BaSr3Co4Ge2N2 (C2)

This crystal was derived from Sr2Co2GeN (Immm; itself a constructed crystal) by replacing 25% of the Sr by Ba in an ordered pattern.

We optimised the atoms and lattice with plane-wave r2SCAN, keeping the symmetry. For comparison we relaxed it with the hybrid HSE12, PBEsol and the machine-learned potential PET-OMat-S.

Computing times, on virtual CPUs of a shared AMD EPYC server
Method | k-points | One run
r2SCAN | 6×6×5 | 3.4 min on 1 CPU
PBEsol | 6×6×5 | 1.9 min on 1 CPU
r2SCAN+rVV10 | 6×6×5 | 2 min on 1 CPU
HSE12 | 6×6×5 | 2.4 min on 8 CPUs
PET-OMat-S | n/a | under 1 s on 1 CPU
PBEsol+DMFT (w2dynamics) | 6×6×6 | not given
One run is the wall time to compute the 12-atom cell from scratch, at fixed geometry with those k-points, plus any analysis of its bands, orbitals and charges, which differs between methods. DMFT's k-points and times are for primitive cells, which can have fewer atoms, and one run covers its bands and all the iterations of its loop.

The properties listed below are for a state with no moment on Co. HSE12 tends to make a metal's bands too wide and its moments too large, so a GGA is often nearer to measurement. HSE12 is a refit of the screened hybrid HSE06, with more exact exchange. The density of states is a broadened average over interpolated bands, and can be 20% or more from the value at the Fermi level itself.

Property | r2SCAN | HSE12 | PBEsol | PET-OMat-S
Formation energy (eV/atom) | −0.445 | n/a | −0.530 | −0.472
Volume per atom (Å³) | 19.45 | 19.36 | 18.94 | 19.89
Bulk modulus (GPa) | n/a | n/a | 80 | 72
Density of states within 0.4 eV of E_F (states/eV per atom) | 0.61 | 0.30 | 0.63 | n/a
Shear modulus (GPa) | n/a | n/a | 36 | 29
Debye temperature from elasticity (K) | n/a | n/a | 306 | 280

It has no band gap in r2SCAN. It has none in HSE12 either. Dynamical mean-field theory (PBEsol+DMFT in w2dynamics; U = 8.1 eV and J = 0.88 eV on Co d; a static U of 6 eV on N p) describes the paramagnet at 600 K. Such results depend on U and J, and some true Mott insulators stay metals. The paramagnet is a Fermi liquid. It has a mass enhancement of 1.5 and no large unscreened d moment.

At 0 K, r2SCAN finds no imaginary vibration at the zone centre. Its r2SCAN energy of mixing from Sr2Co2GeN and Ba2Co2GeN in the Immm structure is +10 meV/atom.

The crystal is monoclinic (C2). Its primitive cell in extended XYZ format, in Å:
12
Lattice="-2.0043 3.0123 -4.8302 2.0043 -3.0123 -4.8302 -4.0104 -6.0258 0" pbc="T T T"
N -1.967 -6.03 -4.797
N -2.043 0.004 -4.797
Co -1.99 -7.762 -4.867
Co -2.024 -1.735 -4.783
Co -1.986 -4.291 -4.783
Co -2.021 1.736 -4.867
Ge -4.005 -3.022 -4.84
Ge -0.006 -3.004 -4.84
Ba 0 0 -6.677
Sr -2.005 -3.013 -1.752
Sr 0 0 -3.091
Sr -2.005 -3.013 -7.869